Relaxed surfaces of Na2TaW5N8 (Pmmn)

Miller indices refer to the conventional cell with roughly a = 2.9 Å, b = 23.1 Å, c = 5.0 Å. A slab's termination, or an adsorbate's site, needn't be the most stable one. Unless it was free, the lattice is the bulk crystal's, which may come from another functional.

A (010) slab (32 N, 8 Na, 4 Ta and 20 W atoms), relaxed in RPBE:
64
Lattice="5.0762 0 0 0 5.8622 0 0 0 38.4036" pbc="T T F"
Na 3.915 0.373 7.539
Na 1.379 2.591 7.537
N 0.426 0.748 9.238
N 2.972 2.184 9.226
N 0.408 3.68 9.273
N 2.954 5.113 9.26
W 2.111 0.728 10.442
W 4.642 2.204 10.446
W 2.119 3.667 10.445
W 4.649 5.128 10.45
N 0.406 0.734 11.916
N 2.962 2.198 11.904
N 0.41 3.665 11.926
N 2.968 5.129 11.913
Ta 2.108 0.733 13.326
W 4.646 2.198 13.327
Ta 2.109 3.664 13.329
W 4.647 5.13 13.33
N 0.412 0.733 14.751
N 2.965 2.198 14.758
N 0.411 3.664 14.752
N 2.964 5.13 14.759
W 2.116 0.733 16.205
W 4.648 2.198 16.201
W 2.116 3.664 16.206
W 4.647 5.129 16.202
N 0.419 0.733 17.419
N 2.964 2.198 17.428
N 0.418 3.664 17.419
N 2.964 5.13 17.429
Na 3.809 0.733 19.205
Na 1.267 2.198 19.199
Na 3.809 3.664 19.205
Na 1.267 5.129 19.199
N 2.112 0.733 20.975
N 4.658 2.198 20.985
N 2.112 3.664 20.975
N 4.658 5.129 20.985
W 0.429 0.733 22.202
W 2.96 2.198 22.198
W 0.429 3.664 22.202
W 2.96 5.129 22.198
N 2.112 0.732 23.644
N 2.111 3.664 23.645
N 4.665 2.198 23.652
N 4.664 5.129 23.653
W 0.429 0.732 25.074
Ta 2.967 2.199 25.075
W 0.43 3.664 25.076
Ta 2.968 5.129 25.078
N 2.109 0.733 26.491
N 4.667 2.197 26.478
N 2.114 3.664 26.5
N 4.67 5.128 26.488
W 0.428 0.734 27.954
W 2.957 2.195 27.958
W 0.434 3.658 27.958
W 2.965 5.134 27.961
N 2.122 0.749 29.144
N 4.668 2.182 29.13
N 2.105 3.678 29.178
N 4.651 5.114 29.166
Na 3.697 3.271 30.867
Na 1.161 5.489 30.865

A (010) slab with O added as an adsorbate (64 N, 16 Na, 1 O, 8 Ta and 40 W atoms), relaxed in RPBE with the first 68 atoms held:
129
Lattice="5.0762 5.8622 0 -5.0762 5.8622 0 0 0 38.4036" pbc="T T F"
Na 1.379 2.591 6.287
Na -1.161 6.235 6.289
Na 3.915 6.235 6.289
Na 1.379 8.453 6.287
N 0.426 0.748 7.988
N 0.408 3.68 8.023
N -2.122 5.113 8.01
N 2.954 5.113 8.01
N 0.426 6.61 7.988
N -2.105 8.047 7.976
N 2.972 8.047 7.976
N 0.408 9.542 8.023
W -0.434 2.204 9.196
W -2.957 3.667 9.195
W 2.119 3.667 9.195
W -0.428 5.128 9.2
W -2.965 6.59 9.192
W 2.111 6.59 9.192
W -0.434 8.066 9.196
W -0.428 10.99 9.2
N 0.406 0.734 10.666
N 0.41 3.665 10.676
N -2.109 5.129 10.663
N 2.968 5.129 10.663
N 0.406 6.596 10.666
N -2.114 8.06 10.654
N 2.962 8.06 10.654
N 0.41 9.527 10.676
W -0.43 2.198 12.077
Ta -2.967 3.664 12.079
Ta 2.109 3.664 12.079
W -0.429 5.13 12.08
Ta -2.968 6.595 12.076
Ta 2.108 6.595 12.076
W -0.43 8.06 12.077
W -0.429 10.992 12.08
N 0.412 0.733 13.501
N 0.411 3.664 13.502
N -2.112 5.13 13.509
N 2.964 5.13 13.509
N 0.412 6.595 13.501
N -2.111 8.06 13.508
N 2.965 8.06 13.508
N 0.411 9.526 13.502
W -0.429 2.198 14.951
W -2.96 3.664 14.956
W 2.116 3.664 14.956
W -0.429 5.129 14.952
W -2.96 6.595 14.955
W 2.116 6.595 14.955
W -0.429 8.061 14.951
W -0.429 10.992 14.952
N 0.419 0.733 16.169
N 0.418 3.664 16.169
N -2.112 5.13 16.179
N 2.964 5.13 16.179
N 0.419 6.595 16.169
N -2.112 8.061 16.178
N 2.964 8.061 16.178
N 0.418 9.526 16.169
Na 1.267 2.198 17.949
Na -3.809 5.129 17.949
Na 1.267 5.129 17.949
Na 1.267 8.06 17.949
Na -1.267 3.664 17.955
Na -1.267 6.595 17.955
Na 3.809 6.595 17.955
Na -1.267 9.526 17.955
N -0.421 2.199 19.722
N -2.962 3.668 19.721
N 2.11 3.662 19.71
N -0.426 5.129 19.731
N -2.963 6.591 19.722
N 2.11 6.596 19.709
N -0.421 8.059 19.721
N -0.417 10.992 19.72
W 0.427 0.733 20.941
W 0.427 3.666 20.942
W 2.958 5.129 20.932
W 0.426 6.592 20.94
W -2.119 8.06 20.936
W 2.957 8.06 20.935
W 0.427 9.525 20.939
W -2.12 5.129 20.965
N -0.411 2.199 22.391
N -2.965 3.664 22.382
N 2.111 3.667 22.375
N -0.421 5.129 22.391
N -2.966 6.594 22.385
N 2.112 6.591 22.373
N -0.413 8.059 22.389
N -0.422 10.992 22.386
W 0.426 0.748 23.805
W 0.433 3.682 23.807
Ta 2.975 5.129 23.808
W 0.432 6.577 23.801
Ta -2.122 8.065 23.808
Ta 2.957 8.055 23.805
W 0.425 9.511 23.798
Ta -2.116 5.13 23.91
N -0.423 2.221 25.236
N -3.012 3.618 25.159
N 2.117 3.673 25.242
N -0.365 5.129 25.151
N -3.011 6.639 25.171
N 2.116 6.586 25.233
N -0.426 8.04 25.222
N -0.406 10.992 25.221
W 0.416 0.74 26.664
W 0.431 3.654 26.688
W 2.975 5.136 26.695
W 0.431 6.606 26.669
W 2.968 8.044 26.661
W -2.11 8.077 26.671
W 0.423 9.525 26.652
N -0.402 8.06 27.847
N -0.43 2.189 27.895
N -3.041 3.528 27.923
N 2.132 3.677 27.902
N -0.274 5.137 27.949
N 2.13 6.598 27.893
N -0.41 10.997 27.894
N -3.036 6.758 27.967
W -2.126 5.137 28.311
Na -1.137 9.369 29.547
Na 1.202 5.156 29.664
Na 0.546 0.771 29.772
Na 2.737 8.211 29.796
O -2.207 5.043 30.116

A (010) slab (64 N, 16 Na, 8 Ta and 40 W atoms), relaxed in RPBE with the first 68 atoms held:
128
Lattice="5.0762 5.8622 0 -5.0762 5.8622 0 0 0 38.4036" pbc="T T F"
Na 1.379 2.591 6.287
Na -1.161 6.235 6.289
Na 3.915 6.235 6.289
Na 1.379 8.453 6.287
N 0.426 0.748 7.988
N 0.408 3.68 8.023
N -2.122 5.113 8.01
N 2.954 5.113 8.01
N 0.426 6.61 7.988
N -2.105 8.047 7.976
N 2.972 8.047 7.976
N 0.408 9.542 8.023
W -0.434 2.204 9.196
W -2.957 3.667 9.195
W 2.119 3.667 9.195
W -0.428 5.128 9.2
W -2.965 6.59 9.192
W 2.111 6.59 9.192
W -0.434 8.066 9.196
W -0.428 10.99 9.2
N 0.406 0.734 10.666
N 0.41 3.665 10.676
N -2.109 5.129 10.663
N 2.968 5.129 10.663
N 0.406 6.596 10.666
N -2.114 8.06 10.654
N 2.962 8.06 10.654
N 0.41 9.527 10.676
W -0.43 2.198 12.077
Ta -2.967 3.664 12.079
Ta 2.109 3.664 12.079
W -0.429 5.13 12.08
Ta -2.968 6.595 12.076
Ta 2.108 6.595 12.076
W -0.43 8.06 12.077
W -0.429 10.992 12.08
N 0.412 0.733 13.501
N 0.411 3.664 13.502
N -2.112 5.13 13.509
N 2.964 5.13 13.509
N 0.412 6.595 13.501
N -2.111 8.06 13.508
N 2.965 8.06 13.508
N 0.411 9.526 13.502
W -0.429 2.198 14.951
W -2.96 3.664 14.956
W 2.116 3.664 14.956
W -0.429 5.129 14.952
W -2.96 6.595 14.955
W 2.116 6.595 14.955
W -0.429 8.061 14.951
W -0.429 10.992 14.952
N 0.419 0.733 16.169
N 0.418 3.664 16.169
N -2.112 5.13 16.179
N 2.964 5.13 16.179
N 0.419 6.595 16.169
N -2.112 8.061 16.178
N 2.964 8.061 16.178
N 0.418 9.526 16.169
Na 1.267 2.198 17.949
Na -3.809 5.129 17.949
Na 1.267 5.129 17.949
Na 1.267 8.06 17.949
Na -1.267 3.664 17.955
Na -1.267 6.595 17.955
Na 3.809 6.595 17.955
Na -1.267 9.526 17.955
N -0.42 2.2 19.725
N -2.962 3.669 19.725
N 2.111 3.663 19.714
N -0.426 5.13 19.736
N -2.963 6.591 19.726
N 2.111 6.597 19.713
N -0.421 8.06 19.725
N -0.417 10.993 19.723
W 0.428 0.735 20.943
W 0.427 3.667 20.945
W 2.959 5.13 20.934
W 0.427 6.592 20.944
W -2.119 8.061 20.939
W 2.957 8.062 20.938
W 0.428 9.526 20.942
W -2.12 5.13 20.969
N -0.411 2.202 22.394
N -2.966 3.665 22.388
N 2.113 3.669 22.379
N -0.422 5.129 22.394
N -2.967 6.595 22.39
N 2.113 6.591 22.377
N -0.412 8.058 22.392
N -0.418 10.993 22.392
W 0.425 0.755 23.804
W 0.435 3.683 23.808
Ta 2.978 5.13 23.81
W 0.434 6.578 23.803
Ta -2.121 8.065 23.81
Ta 2.955 8.058 23.807
W 0.425 9.506 23.801
Ta -2.119 5.131 23.913
N -0.427 2.224 25.237
N -3.02 3.608 25.163
N 2.119 3.672 25.241
N -0.346 5.129 25.15
N 2.118 6.587 25.234
N -3.021 6.654 25.167
N -0.425 8.038 25.225
N -0.399 10.992 25.231
W 0.417 0.746 26.676
W 0.435 3.661 26.703
W 2.982 5.133 26.69
W 0.434 6.594 26.69
W -2.115 8.071 26.689
W 2.961 8.051 26.676
W 0.424 9.518 26.675
N -0.433 2.192 27.894
N 2.14 3.676 27.898
W -2.112 5.14 27.929
N 2.132 6.59 27.887
N -0.408 8.052 27.855
N -0.413 10.995 27.894
N -0.244 5.13 27.998
N -3.045 6.762 27.997
N 2.023 9.381 27.981
Na -1.112 9.362 29.589
Na 1.288 5.14 29.69
Na 0.46 0.728 29.76
Na 2.786 8.082 29.772
